Relaxed structures from a DFT study of Ru at the Σ11 (113)[1-10] symmetric tilt grain boundary in fcc Cu

They can include metastable forms and reference structures, such as a clean host or a free molecule. Learned potentials proposed many of the starting structures, and made any amorphous part.

A periodic cell (Cu175Ru), relaxed in r2SCAN with the first 24 atoms held:
176
Lattice="5.0567 -8.3857 0 5.0567 8.3857 0 0 0 24.0057" pbc="T T T"
Cu 5.689 -6.271 0
Cu 1.896 -2.078 0
Cu 4.424 -2.078 0
Cu 6.953 -2.078 0
Cu 3.16 2.115 0
Cu 5.689 2.115 0
Cu 8.217 2.115 0
Cu 4.424 6.308 0
Cu 3.16 -3.997 1.195
Cu 5.689 -3.997 1.195
Cu 1.896 0.196 1.195
Cu 4.425 0.196 1.195
Cu 6.953 0.196 1.195
Cu 9.481 0.196 1.195
Cu 3.16 4.389 1.195
Cu 5.689 4.389 1.195
Cu 3.16 -3.997 22.811
Cu 5.689 -3.997 22.811
Cu 1.896 0.196 22.811
Cu 4.425 0.196 22.811
Cu 6.953 0.196 22.811
Cu 9.481 0.196 22.811
Cu 3.16 4.389 22.811
Cu 5.689 4.389 22.811
Cu 4.427 -5.914 2.202
Cu 3.164 -1.721 2.202
Cu 5.691 -1.722 2.202
Cu 8.218 -1.722 2.203
Cu 1.9 2.472 2.202
Cu 4.427 2.471 2.203
Cu 6.957 2.471 2.203
Cu 5.691 6.663 2.2
Cu 4.431 -3.625 3.326
Cu 6.958 -3.625 3.326
Cu 0.637 0.569 3.324
Cu 3.166 0.569 3.326
Cu 5.694 0.568 3.322
Cu 8.222 0.569 3.327
Cu 4.429 4.762 3.325
Cu 6.959 4.761 3.325
Cu 5.698 -5.537 4.373
Cu 1.905 -1.343 4.369
Cu 4.434 -1.343 4.372
Cu 6.96 -1.344 4.372
Cu 3.168 2.85 4.374
Cu 5.698 2.851 4.37
Cu 8.228 2.85 4.373
Cu 4.433 7.042 4.369
Cu 3.173 -3.243 5.47
Cu 5.7 -3.245 5.472
Cu 1.909 0.948 5.468
Cu 4.44 0.949 5.466
Cu 6.963 0.949 5.467
Cu 9.494 0.947 5.469
Cu 3.171 5.142 5.471
Cu 5.701 5.142 5.468
Cu 4.44 -5.151 6.531
Cu 6.969 -5.15 6.531
Cu 0.648 -0.961 6.523
Cu 3.179 -0.96 6.526
Cu 5.705 -0.959 6.53
Cu 8.231 -0.96 6.527
Cu 4.442 3.234 6.525
Cu 6.967 3.234 6.526
Cu 5.708 -7.051 7.617
Cu 1.916 -2.861 7.622
Cu 4.445 -2.86 7.631
Cu 6.971 -2.86 7.631
Cu 3.184 1.333 7.619
Cu 5.707 1.33 7.626
Cu 8.232 1.334 7.621
Cu 4.443 5.524 7.623
Cu 3.179 -4.768 8.673
Cu 5.711 -4.772 8.68
Cu 1.919 -0.581 8.664
Cu 4.445 -0.577 8.676
Cu 6.975 -0.577 8.677
Cu 9.503 -0.58 8.665
Cu 3.186 3.617 8.673
Cu 5.711 3.611 8.669
Cu 4.443 -6.68 9.777
Cu 3.184 -2.474 9.799
Cu 5.713 -2.48 9.802
Cu 8.244 -2.473 9.799
Cu 1.928 1.704 9.775
Cu 4.452 1.714 9.797
Cu 6.975 1.715 9.798
Cu 5.714 5.898 9.787
Cu 4.441 -4.394 10.806
Cu 6.988 -4.395 10.805
Cu 0.658 -0.238 10.795
Cu 3.181 -0.196 10.808
Cu 5.712 -0.204 10.808
Cu 8.245 -0.195 10.81
Cu 4.458 3.994 10.805
Cu 6.973 3.996 10.806
Ru 5.723 -6.361 12.003
Cu 1.929 -2.128 12.004
Cu 4.452 -2.112 12.003
Cu 6.988 -2.114 12.003
Cu 3.223 2.086 12.001
Cu 5.724 2.074 12.003
Cu 8.225 2.09 12.005
Cu 4.456 6.258 12.003
Cu 4.448 -4.393 13.201
Cu 6.994 -4.398 13.2
Cu 0.665 -0.239 13.211
Cu 3.189 -0.196 13.197
Cu 5.722 -0.205 13.198
Cu 8.255 -0.195 13.198
Cu 4.463 3.994 13.201
Cu 6.977 3.995 13.201
Cu 4.447 -6.68 14.229
Cu 3.187 -2.474 14.207
Cu 5.719 -2.481 14.205
Cu 8.248 -2.474 14.207
Cu 1.932 1.703 14.231
Cu 4.456 1.713 14.208
Cu 6.98 1.714 14.208
Cu 5.717 5.897 14.22
Cu 3.183 -4.768 15.332
Cu 5.715 -4.772 15.326
Cu 1.924 -0.581 15.341
Cu 4.452 -0.577 15.33
Cu 6.981 -0.576 15.33
Cu 9.508 -0.581 15.341
Cu 3.189 3.617 15.334
Cu 5.715 3.61 15.337
Cu 5.711 -7.051 16.389
Cu 1.92 -2.861 16.383
Cu 4.449 -2.86 16.375
Cu 6.974 -2.86 16.375
Cu 3.187 1.333 16.386
Cu 5.712 1.33 16.38
Cu 8.237 1.334 16.385
Cu 4.446 5.524 16.383
Cu 4.443 -5.151 17.475
Cu 6.971 -5.15 17.476
Cu 0.652 -0.961 17.483
Cu 3.182 -0.96 17.48
Cu 5.708 -0.96 17.477
Cu 8.235 -0.96 17.479
Cu 4.445 3.234 17.482
Cu 6.971 3.233 17.481
Cu 3.176 -3.243 18.536
Cu 5.703 -3.244 18.534
Cu 1.911 0.947 18.537
Cu 4.442 0.949 18.539
Cu 6.966 0.949 18.539
Cu 9.495 0.947 18.537
Cu 3.174 5.142 18.535
Cu 5.704 5.142 18.537
Cu 5.699 -5.537 19.633
Cu 1.907 -1.344 19.637
Cu 4.437 -1.343 19.634
Cu 6.963 -1.343 19.634
Cu 3.17 2.849 19.632
Cu 5.7 2.851 19.637
Cu 8.229 2.85 19.633
Cu 4.436 7.041 19.637
Cu 4.431 -3.625 20.68
Cu 6.959 -3.625 20.68
Cu 0.638 0.568 20.682
Cu 3.167 0.568 20.679
Cu 5.695 0.568 20.684
Cu 8.224 0.568 20.679
Cu 4.43 4.76 20.681
Cu 6.961 4.761 20.681
Cu 4.427 -5.915 21.804
Cu 3.165 -1.721 21.804
Cu 5.692 -1.722 21.803
Cu 8.22 -1.721 21.803
Cu 1.899 2.471 21.804
Cu 4.427 2.471 21.802
Cu 6.956 2.471 21.803
Cu 5.692 6.663 21.806

A periodic cell (Cu175Ru), relaxed in r2SCAN with the first 24 atoms held:
176
Lattice="5.0567 -8.3857 0 5.0567 8.3857 0 0 0 24.0057" pbc="T T T"
Cu 5.689 -6.271 0
Cu 1.896 -2.078 0
Cu 4.424 -2.078 0
Cu 6.953 -2.078 0
Cu 3.16 2.115 0
Cu 5.689 2.115 0
Cu 8.217 2.115 0
Cu 4.424 6.308 0
Cu 3.16 -3.997 1.195
Cu 5.689 -3.997 1.195
Cu 1.896 0.196 1.195
Cu 4.425 0.196 1.195
Cu 6.953 0.196 1.195
Cu 9.481 0.196 1.195
Cu 3.16 4.389 1.195
Cu 5.689 4.389 1.195
Cu 3.16 -3.997 22.811
Cu 5.689 -3.997 22.811
Cu 1.896 0.196 22.811
Cu 4.425 0.196 22.811
Cu 6.953 0.196 22.811
Cu 9.481 0.196 22.811
Cu 3.16 4.389 22.811
Cu 5.689 4.389 22.811
Cu 4.429 -5.913 2.202
Cu 3.163 -1.722 2.2
Cu 5.692 -1.721 2.203
Cu 8.219 -1.721 2.203
Cu 1.9 2.471 2.204
Cu 4.427 2.472 2.202
Cu 6.956 2.474 2.201
Cu 5.691 6.664 2.199
Cu 4.431 -3.621 3.326
Cu 6.959 -3.624 3.326
Cu 0.638 0.569 3.325
Cu 3.167 0.569 3.324
Cu 5.697 0.571 3.321
Cu 8.221 0.571 3.321
Cu 4.429 4.764 3.326
Cu 6.959 4.763 3.324
Cu 5.698 -5.533 4.373
Cu 1.905 -1.341 4.367
Cu 4.436 -1.341 4.37
Cu 6.963 -1.34 4.373
Cu 3.171 2.853 4.373
Cu 5.699 2.853 4.369
Cu 8.226 2.853 4.369
Cu 4.433 7.045 4.371
Cu 3.173 -3.24 5.466
Cu 5.703 -3.24 5.472
Cu 1.91 0.955 5.463
Cu 4.442 0.953 5.462
Cu 6.966 0.95 5.467
Cu 9.491 0.952 5.464
Cu 3.173 5.146 5.473
Cu 5.702 5.146 5.467
Cu 4.438 -5.144 6.524
Cu 6.969 -5.146 6.53
Cu 0.651 -0.955 6.522
Cu 3.176 -0.957 6.521
Cu 5.704 -0.953 6.528
Cu 8.236 -0.952 6.53
Cu 4.445 3.241 6.525
Cu 6.97 3.235 6.522
Cu 5.697 -7.052 7.607
Cu 1.916 -2.865 7.623
Cu 4.44 -2.85 7.624
Cu 6.973 -2.849 7.628
Cu 3.189 1.333 7.605
Cu 5.711 1.337 7.622
Cu 8.232 1.338 7.623
Cu 4.45 5.538 7.625
Cu 3.18 -4.769 8.673
Cu 5.7 -4.749 8.669
Cu 1.919 -0.599 8.669
Cu 4.446 -0.575 8.674
Cu 6.974 -0.571 8.676
Cu 9.502 -0.574 8.677
Cu 3.195 3.637 8.668
Cu 5.715 3.615 8.673
Cu 4.426 -6.675 9.802
Cu 3.187 -2.491 9.801
Cu 5.708 -2.471 9.8
Cu 8.247 -2.471 9.802
Ru 1.922 1.717 9.803
Cu 4.475 1.706 9.797
Cu 6.978 1.71 9.8
Cu 5.714 5.894 9.801
Cu 4.45 -4.404 10.812
Cu 6.978 -4.359 10.825
Cu 0.644 -0.231 10.824
Cu 3.199 -0.232 10.822
Cu 5.718 -0.21 10.815
Cu 8.238 -0.207 10.816
Cu 4.453 3.979 10.81
Cu 6.981 3.978 10.811
Cu 5.715 -6.321 12.024
Cu 1.93 -2.136 12.009
Cu 4.461 -2.138 12.01
Cu 6.985 -2.115 12.011
Cu 3.2 2.062 12.024
Cu 5.726 2.063 12.011
Cu 8.248 2.065 12.012
Cu 4.454 6.245 12.01
Cu 4.454 -4.406 13.206
Cu 6.987 -4.399 13.203
Cu 0.664 -0.214 13.21
Cu 3.195 -0.214 13.209
Cu 5.722 -0.209 13.207
Cu 8.25 -0.209 13.208
Cu 4.46 3.978 13.207
Cu 6.985 3.981 13.202
Cu 4.453 -6.677 14.221
Cu 3.189 -2.485 14.211
Cu 5.72 -2.488 14.212
Cu 8.246 -2.488 14.212
Cu 1.926 1.709 14.214
Cu 4.457 1.709 14.221
Cu 6.984 1.707 14.215
Cu 5.72 5.9 14.211
Cu 3.185 -4.772 15.338
Cu 5.716 -4.775 15.334
Cu 1.924 -0.581 15.338
Cu 4.453 -0.584 15.336
Cu 6.979 -0.585 15.337
Cu 9.507 -0.584 15.336
Cu 3.186 3.611 15.335
Cu 5.719 3.614 15.339
Cu 5.71 -7.058 16.382
Cu 1.919 -2.86 16.384
Cu 4.448 -2.863 16.381
Cu 6.975 -2.863 16.384
Cu 3.183 1.329 16.382
Cu 5.713 1.33 16.385
Cu 8.238 1.33 16.385
Cu 4.447 5.522 16.381
Cu 4.444 -5.155 17.478
Cu 6.972 -5.156 17.479
Cu 0.65 -0.963 17.483
Cu 3.18 -0.962 17.483
Cu 5.707 -0.961 17.482
Cu 8.236 -0.961 17.482
Cu 4.443 3.23 17.478
Cu 6.973 3.232 17.484
Cu 3.176 -3.246 18.538
Cu 5.703 -3.246 18.536
Cu 1.911 0.947 18.537
Cu 4.439 0.947 18.537
Cu 6.968 0.947 18.541
Cu 9.496 0.947 18.537
Cu 3.176 5.139 18.536
Cu 5.702 5.139 18.537
Cu 5.7 -5.537 19.636
Cu 1.908 -1.344 19.637
Cu 4.436 -1.345 19.637
Cu 6.964 -1.345 19.635
Cu 3.171 2.849 19.636
Cu 5.698 2.848 19.636
Cu 8.23 2.848 19.636
Cu 4.435 7.04 19.637
Cu 4.431 -3.626 20.682
Cu 6.96 -3.625 20.68
Cu 0.638 0.568 20.68
Cu 3.167 0.567 20.681
Cu 5.694 0.567 20.682
Cu 8.225 0.567 20.682
Cu 4.431 4.759 20.681
Cu 6.96 4.761 20.68
Cu 4.428 -5.914 21.805
Cu 3.164 -1.722 21.805
Cu 5.693 -1.723 21.805
Cu 8.22 -1.722 21.804
Cu 1.899 2.47 21.804
Cu 4.427 2.471 21.805
Cu 6.956 2.471 21.803
Cu 5.692 6.663 21.804

A periodic cell (Cu175Ru), relaxed in r2SCAN with the first 24 atoms held:
176
Lattice="5.0567 -8.3857 0 5.0567 8.3857 0 0 0 24.0057" pbc="T T T"
Cu 5.689 -6.271 0
Cu 1.896 -2.078 0
Cu 4.424 -2.078 0
Cu 6.953 -2.078 0
Cu 3.16 2.115 0
Cu 5.689 2.115 0
Cu 8.217 2.115 0
Cu 4.424 6.308 0
Cu 3.16 -3.997 1.195
Cu 5.689 -3.997 1.195
Cu 1.896 0.196 1.195
Cu 4.425 0.196 1.195
Cu 6.953 0.196 1.195
Cu 9.481 0.196 1.195
Cu 3.16 4.389 1.195
Cu 5.689 4.389 1.195
Cu 3.16 -3.997 22.811
Cu 5.689 -3.997 22.811
Cu 1.896 0.196 22.811
Cu 4.425 0.196 22.811
Cu 6.953 0.196 22.811
Cu 9.481 0.196 22.811
Cu 3.16 4.389 22.811
Cu 5.689 4.389 22.811
Cu 4.426 -5.914 2.197
Cu 3.163 -1.721 2.2
Cu 5.693 -1.72 2.202
Cu 8.22 -1.722 2.202
Cu 1.899 2.471 2.201
Cu 4.428 2.471 2.2
Cu 6.958 2.472 2.197
Cu 5.691 6.666 2.203
Cu 4.43 -3.622 3.323
Cu 6.958 -3.621 3.326
Cu 0.636 0.57 3.325
Cu 3.166 0.569 3.322
Cu 5.697 0.57 3.324
Cu 8.223 0.57 3.327
Cu 4.431 4.764 3.326
Cu 6.959 4.763 3.324
Cu 5.694 -5.533 4.365
Cu 1.906 -1.34 4.369
Cu 4.434 -1.34 4.367
Cu 6.964 -1.34 4.374
Cu 3.171 2.855 4.364
Cu 5.703 2.853 4.363
Cu 8.226 2.85 4.368
Cu 4.433 7.045 4.375
Cu 3.173 -3.244 5.465
Cu 5.697 -3.236 5.467
Cu 1.911 0.952 5.463
Cu 4.437 0.95 5.462
Cu 6.964 0.954 5.471
Cu 9.495 0.955 5.473
Cu 3.172 5.145 5.472
Cu 5.705 5.148 5.467
Cu 6.956 -5.153 6.507
Cu 4.436 -5.147 6.526
Cu 3.177 -0.965 6.525
Cu 0.654 -0.946 6.528
Cu 5.701 -0.948 6.528
Cu 8.233 -0.948 6.529
Cu 4.451 3.231 6.505
Cu 6.971 3.237 6.525
Cu 5.707 -7.047 7.632
Cu 1.919 -2.859 7.626
Cu 4.442 -2.857 7.627
Cu 6.961 -2.837 7.618
Cu 3.179 1.304 7.616
Cu 5.705 1.338 7.629
Cu 8.234 1.339 7.63
Cu 4.458 5.549 7.616
Cu 3.184 -4.772 8.676
Cu 5.689 -4.768 8.681
Cu 1.915 -0.586 8.679
Cu 4.45 -0.586 8.68
Cu 6.972 -0.57 8.679
Cu 9.503 -0.57 8.679
Ru 3.184 3.613 8.683
Cu 5.736 3.614 8.676
Cu 4.446 -6.675 9.806
Cu 3.188 -2.488 9.8
Cu 5.716 -2.486 9.803
Cu 8.243 -2.464 9.816
Cu 1.908 1.692 9.816
Cu 4.461 1.692 9.815
Cu 6.979 1.709 9.806
Cu 5.716 5.899 9.8
Cu 4.447 -4.403 10.816
Cu 6.962 -4.397 10.844
Cu 0.649 -0.219 10.815
Cu 3.183 -0.216 10.813
Cu 5.717 -0.217 10.816
Cu 8.239 -0.2 10.819
Cu 4.474 3.987 10.842
Cu 6.989 3.981 10.815
Cu 5.719 -6.326 12.013
Cu 1.926 -2.132 12.004
Cu 4.457 -2.13 12.006
Cu 6.986 -2.127 12.018
Cu 3.194 2.065 12.014
Cu 5.725 2.059 12.013
Cu 8.25 2.067 12.015
Cu 4.453 6.257 12.016
Cu 4.46 -4.402 13.203
Cu 6.983 -4.403 13.224
Cu 0.667 -0.208 13.203
Cu 3.193 -0.21 13.201
Cu 5.72 -0.208 13.205
Cu 8.25 -0.212 13.208
Cu 4.455 3.983 13.224
Cu 6.978 3.984 13.202
Cu 4.454 -6.679 14.214
Cu 3.189 -2.483 14.208
Cu 5.717 -2.481 14.213
Cu 8.245 -2.485 14.222
Cu 1.927 1.707 14.213
Cu 4.454 1.707 14.215
Cu 6.984 1.707 14.214
Cu 5.717 5.905 14.212
Cu 3.186 -4.773 15.33
Cu 5.711 -4.776 15.343
Cu 1.923 -0.581 15.335
Cu 4.45 -0.581 15.335
Cu 6.978 -0.58 15.339
Cu 9.508 -0.58 15.338
Cu 3.186 3.609 15.345
Cu 5.718 3.611 15.344
Cu 5.711 -7.055 16.382
Cu 1.917 -2.862 16.378
Cu 4.446 -2.863 16.379
Cu 6.972 -2.863 16.384
Cu 3.182 1.328 16.383
Cu 5.71 1.331 16.383
Cu 8.239 1.332 16.384
Cu 4.448 5.522 16.384
Cu 4.44 -5.154 17.483
Cu 6.971 -5.155 17.484
Cu 0.65 -0.962 17.482
Cu 3.179 -0.962 17.479
Cu 5.706 -0.961 17.482
Cu 8.235 -0.961 17.48
Cu 4.443 3.231 17.484
Cu 6.974 3.232 17.484
Cu 3.174 -3.244 18.534
Cu 5.701 -3.245 18.538
Cu 1.911 0.947 18.537
Cu 4.438 0.947 18.537
Cu 6.967 0.947 18.538
Cu 9.496 0.947 18.538
Cu 3.174 5.141 18.537
Cu 5.703 5.14 18.538
Cu 5.699 -5.537 19.635
Cu 1.908 -1.344 19.636
Cu 4.434 -1.344 19.636
Cu 6.963 -1.344 19.636
Cu 3.171 2.849 19.637
Cu 5.7 2.848 19.636
Cu 8.228 2.848 19.64
Cu 4.435 7.041 19.636
Cu 4.429 -3.625 20.681
Cu 6.959 -3.625 20.681
Cu 0.639 0.567 20.681
Cu 3.167 0.568 20.681
Cu 5.694 0.567 20.681
Cu 8.223 0.568 20.682
Cu 4.43 4.76 20.681
Cu 6.96 4.761 20.681
Cu 4.429 -5.915 21.804
Cu 3.163 -1.721 21.805
Cu 5.692 -1.722 21.804
Cu 8.22 -1.722 21.805
Cu 1.899 2.472 21.804
Cu 4.427 2.472 21.804
Cu 6.955 2.47 21.804
Cu 5.691 6.663 21.804

A periodic cell (Cu175Ru), relaxed in r2SCAN with the first 24 atoms held:
176
Lattice="5.0567 -8.3857 0 5.0567 8.3857 0 0 0 24.0057" pbc="T T T"
Cu 5.689 -6.271 0
Cu 1.896 -2.078 0
Cu 4.424 -2.078 0
Cu 6.953 -2.078 0
Cu 3.16 2.115 0
Cu 5.689 2.115 0
Cu 8.217 2.115 0
Cu 4.424 6.308 0
Cu 3.16 -3.997 1.195
Cu 5.689 -3.997 1.195
Cu 1.896 0.196 1.195
Cu 4.425 0.196 1.195
Cu 6.953 0.196 1.195
Cu 9.481 0.196 1.195
Cu 3.16 4.389 1.195
Cu 5.689 4.389 1.195
Cu 3.16 -3.997 22.811
Cu 5.689 -3.997 22.811
Cu 1.896 0.196 22.811
Cu 4.425 0.196 22.811
Cu 6.953 0.196 22.811
Cu 9.481 0.196 22.811
Cu 3.16 4.389 22.811
Cu 5.689 4.389 22.811
Cu 4.428 -5.914 2.202
Cu 3.163 -1.721 2.201
Cu 5.692 -1.721 2.202
Cu 8.22 -1.721 2.202
Cu 1.899 2.473 2.201
Cu 4.427 2.472 2.202
Cu 6.956 2.471 2.198
Cu 5.691 6.665 2.201
Cu 4.431 -3.622 3.325
Cu 6.959 -3.623 3.327
Cu 0.637 0.57 3.323
Cu 3.166 0.57 3.323
Cu 5.695 0.57 3.326
Cu 8.221 0.569 3.326
Cu 4.429 4.764 3.326
Cu 6.958 4.764 3.325
Cu 5.699 -5.534 4.371
Cu 1.905 -1.34 4.37
Cu 4.434 -1.34 4.371
Cu 6.962 -1.342 4.372
Cu 3.169 2.852 4.371
Cu 5.699 2.852 4.364
Cu 8.226 2.852 4.364
Cu 4.433 7.046 4.371
Cu 3.173 -3.241 5.467
Cu 5.701 -3.239 5.472
Cu 1.908 0.952 5.465
Cu 4.439 0.951 5.468
Cu 6.966 0.952 5.471
Cu 9.491 0.952 5.468
Cu 3.172 5.147 5.472
Cu 5.7 5.145 5.468
Cu 4.438 -5.148 6.521
Cu 6.969 -5.144 6.524
Cu 0.647 -0.955 6.524
Cu 3.177 -0.955 6.523
Cu 5.706 -0.955 6.53
Cu 8.232 -0.956 6.531
Cu 4.443 3.238 6.521
Cu 6.969 3.234 6.516
Cu 5.709 -7.049 7.617
Cu 1.915 -2.857 7.617
Cu 4.44 -2.852 7.623
Cu 6.971 -2.857 7.634
Cu 3.179 1.336 7.616
Cu 5.706 1.337 7.627
Cu 8.237 1.338 7.629
Cu 4.445 5.532 7.625
Cu 3.174 -4.767 8.661
Cu 5.698 -4.772 8.663
Cu 1.918 -0.578 8.668
Cu 4.442 -0.567 8.672
Cu 6.974 -0.571 8.676
Cu 9.508 -0.564 8.672
Cu 3.192 3.612 8.662
Cu 5.718 3.617 8.66
Cu 4.451 -6.669 9.801
Cu 3.177 -2.474 9.793
Cu 5.695 -2.458 9.794
Cu 8.258 -2.458 9.793
Cu 1.922 1.694 9.783
Cu 4.446 1.715 9.798
Cu 6.976 1.719 9.799
Cu 5.72 5.911 9.793
Cu 4.414 -4.397 10.797
Ru 6.978 -4.381 10.841
Cu 0.658 -0.209 10.809
Cu 3.186 -0.21 10.81
Cu 5.71 -0.194 10.811
Cu 8.245 -0.193 10.811
Cu 4.486 3.984 10.791
Cu 6.979 3.988 10.8
Cu 5.72 -6.339 12.02
Cu 1.929 -2.13 12.004
Cu 4.456 -2.128 12.003
Cu 6.982 -2.093 12.022
Cu 3.192 2.048 12.018
Cu 5.72 2.071 12.005
Cu 8.249 2.073 12.005
Cu 4.457 6.256 12
Cu 4.466 -4.403 13.192
Cu 0.66 -0.221 13.203
Cu 3.2 -0.22 13.202
Cu 5.718 -0.194 13.202
Cu 8.254 -0.195 13.201
Cu 4.445 3.982 13.188
Cu 6.984 3.987 13.191
Cu 6.985 -4.406 13.274
Cu 4.456 -6.677 14.215
Cu 3.191 -2.491 14.208
Cu 5.714 -2.477 14.212
Cu 8.25 -2.477 14.212
Cu 1.927 1.695 14.224
Cu 4.453 1.71 14.214
Cu 6.983 1.719 14.209
Cu 5.716 5.894 14.207
Cu 3.189 -4.773 15.328
Cu 1.923 -0.587 15.334
Cu 4.452 -0.583 15.335
Cu 6.98 -0.576 15.331
Cu 9.508 -0.584 15.335
Cu 5.713 3.613 15.327
Cu 5.708 -4.776 15.355
Cu 3.194 3.61 15.356
Cu 5.709 -7.061 16.384
Cu 1.918 -2.863 16.378
Cu 4.446 -2.862 16.379
Cu 6.975 -2.861 16.38
Cu 3.186 1.326 16.385
Cu 5.713 1.332 16.379
Cu 8.239 1.331 16.378
Cu 4.447 5.524 16.38
Cu 4.439 -5.155 17.486
Cu 6.971 -5.16 17.487
Cu 0.651 -0.963 17.48
Cu 3.18 -0.963 17.48
Cu 5.709 -0.96 17.48
Cu 8.236 -0.961 17.479
Cu 4.448 3.231 17.487
Cu 6.971 3.233 17.474
Cu 3.175 -3.245 18.534
Cu 5.703 -3.246 18.535
Cu 1.911 0.943 18.538
Cu 4.441 0.948 18.537
Cu 6.968 0.948 18.536
Cu 9.495 0.947 18.537
Cu 3.175 5.139 18.535
Cu 5.703 5.141 18.535
Cu 5.699 -5.538 19.637
Cu 1.908 -1.347 19.635
Cu 4.437 -1.344 19.636
Cu 6.964 -1.344 19.635
Cu 3.171 2.848 19.637
Cu 5.702 2.849 19.637
Cu 8.226 2.849 19.637
Cu 4.435 7.041 19.636
Cu 4.431 -3.625 20.68
Cu 6.959 -3.625 20.68
Cu 0.638 0.566 20.681
Cu 3.167 0.567 20.68
Cu 5.696 0.568 20.681
Cu 8.224 0.568 20.681
Cu 4.431 4.76 20.681
Cu 6.959 4.759 20.678
Cu 4.427 -5.914 21.804
Cu 3.163 -1.722 21.804
Cu 5.692 -1.722 21.804
Cu 8.221 -1.722 21.804
Cu 1.899 2.471 21.804
Cu 4.428 2.471 21.804
Cu 6.956 2.47 21.808
Cu 5.692 6.663 21.804
